Relaxed surfaces of AgAuO2 (P21/c)

Miller indices refer to the conventional cell with roughly a = 5.6 Å, b = 3.9 Å, c = 5.5 Å, beta = 104.0°. A slab's termination, or an adsorbate's site, needn't be the most stable one. Unless it was free, the lattice is the bulk crystal's, which may come from another functional.

A (111) slab (10 Ag, 10 Au and 20 O atoms), relaxed in r2SCAN:
40
Lattice="6.6964 0 0 1.0378 6.7715 0 0 0 25.7633" pbc="T T F"
O 5.599 1.638 7.07
O 5.647 5.722 7.283
Ag 6.814 3.246 7.719
Au 7.303 6.67 7.741
Au 4.029 6.608 7.889
O 1.281 0.864 8.194
Ag 4.071 2.532 8.183
O 1.348 4.876 8.304
O 3.284 3.618 9.87
O 4.078 6.358 9.954
Ag 1.088 1.445 10.236
Au 1.621 4.663 10.273
Au 4.949 4.609 10.373
Ag 4.356 1.165 10.678
O 6.629 5.638 10.787
O 5.732 2.838 10.917
O 1.987 4.517 12.26
O 1.078 1.769 12.381
Au 2.75 2.761 12.882
Au 6.098 2.761 12.882
Ag 3.269 6.147 12.882
Ag 6.617 6.147 12.882
O 4.422 3.753 13.382
O 3.513 1.005 13.503
O 6.465 2.684 14.846
O 6.606 6.655 14.976
Ag 1.144 4.357 15.085
Au 0.552 0.913 15.39
Au 3.879 0.859 15.49
Ag 4.412 4.077 15.527
O 2.461 5.936 15.809
O 2.216 1.904 15.894
O 4.153 0.645 17.459
Ag 1.43 2.99 17.58
O 4.219 4.658 17.569
Au 2.51 5.685 17.874
Ag 5.383 2.275 18.044
Au 5.932 5.623 18.023
O 7.588 6.571 18.48
O 6.598 3.883 18.693

A (11-1) slab (8 Ag, 8 Au and 16 O atoms), relaxed in r2SCAN with the first 14 atoms held:
32
Lattice="6.6964 0 0 -3.3878 5.9543 0 0 0 25.2809" pbc="T T F"
O 2.29 0.4 10.576
Ag -1.077 2.459 11.191
Ag 2.271 2.459 11.191
Au -2.771 5.436 11.191
Au 0.577 5.436 11.191
O 2.252 4.518 11.805
O 4.338 1.123 12.281
O -2.009 5.025 13
O 0.077 1.63 13.476
Au 1.752 0.712 14.09
Au 5.1 0.712 14.09
Ag 0.058 3.689 14.09
Ag 3.406 3.689 14.09
O 0.039 5.748 14.704
O 2.569 2.373 7.378
O 1.204 4.995 7.635
Ag 4.436 1.112 8.26
Ag 1.236 1.165 8.33
Au -0.465 4.138 8.26
Au 2.863 4.082 8.302
O 4.569 3.211 8.893
O 3.194 5.827 9.335
O 0.27 3.746 10.175
O 2.059 2.402 15.106
O 5.832 0.321 15.946
O 4.456 2.937 16.388
Au 2.794 2.009 17.021
Au -0.534 2.066 16.979
Ag -2.107 5.036 17.021
Ag 1.093 4.983 16.951
O 1.125 1.153 17.645
O -0.24 3.775 17.903

A (110) slab (16 Ag, 16 Au and 32 O atoms), relaxed in r2SCAN:
64
Lattice="6.8506 0 0 2.2971 10.7155 0 0 0 27.0011" pbc="T T F"
Ag 6.473 0.632 7.463
O 5.635 8.826 7.609
Au 6.132 10.648 7.959
O 4.447 1.782 8.305
O 5.124 6.534 8.509
Ag 7.161 7.374 8.523
O 1.401 1.887 8.603
Au 4.022 8.165 8.563
O 3.049 9.918 8.712
Au 3.042 3.074 8.935
Ag 6.514 3.213 9.106
O 2.335 7.252 9.112
O 1.697 4.478 9.297
O 4.613 3.945 9.778
Au 1.351 0.513 10.116
Ag 5.059 0.816 10.253
Ag 5.646 5.856 10.388
Au 2.409 5.868 10.517
O 1.962 1.839 11.534
O 3.59 9.936 11.659
O 3.19 7.235 11.769
Ag 5.374 8.75 11.804
Au 0.746 3.39 11.94
Au 1.953 8.798 11.888
O 5.976 2.21 11.993
O 2.365 4.56 12.035
O 7.178 7.628 12.002
Ag 4.165 3.389 12.061
O 7.546 10.34 12.099
O 6.37 4.973 12.219
Ag 2.494 0.837 13.349
Au 5.945 0.891 13.488
Au 7.103 6.322 13.513
Ag 3.704 6.376 13.652
O 6.679 2.239 14.783
Ag 2.032 3.823 14.94
O 7.8 7.588 14.902
O 3.832 2.653 14.966
O 7.072 5.003 15.008
O 8.168 10.3 14.999
Au 5.452 3.823 15.061
Au 6.542 9.13 15.113
Ag 3.121 9.178 15.197
O 5.305 10.693 15.232
O 4.904 7.992 15.342
O 4.236 5.373 15.467
Au 3.789 1.345 16.484
Ag 0.552 1.356 16.613
Ag 7.99 6.396 16.748
Au 4.846 6.699 16.885
O 1.585 3.268 17.223
O 4.501 2.734 17.704
Ag 6.534 4 17.895
O 6.16 10.676 17.889
Au 3.156 4.138 18.066
O 5.446 8.01 18.289
O 4.797 5.325 18.398
Au 4.473 9.763 18.438
O 1.074 0.678 18.492
Ag 8.184 10.553 18.478
O 1.751 5.431 18.696
Au 2.363 7.28 19.042
O 2.86 9.102 19.392
Ag 6.576 6.58 19.539

A (100) slab (6 Ag, 6 Au and 12 O atoms), relaxed in r2SCAN:
24
Lattice="3.8494 0 0 0 5.4795 0 0 0 30.8457" pbc="T T F"
Ag 2.361 2.195 7.708
O 1.035 0.693 8.843
O 0.796 3.421 8.843
Au 1.883 4.72 9.918
Au 0.015 1.972 9.988
O 2.992 0.497 11.036
O 2.707 3.25 11.029
Ag 1.855 1.311 12.672
Ag 3.815 4.061 12.68
O 0.737 2.082 14.34
O 1.096 4.823 14.341
Au 3.804 0.586 15.424
Au 1.88 3.325 15.422
O 2.662 1.829 16.505
O 3.021 4.568 16.505
Ag 3.78 2.601 18.173
Ag 1.89 5.33 18.165
O 0.782 0.662 19.817
O 1.067 3.414 19.81
Au 1.94 1.94 20.858
Au 3.808 4.671 20.927
O 2.721 0.49 22.003
O 2.96 3.218 22.003
Ag 0.436 1.717 23.138
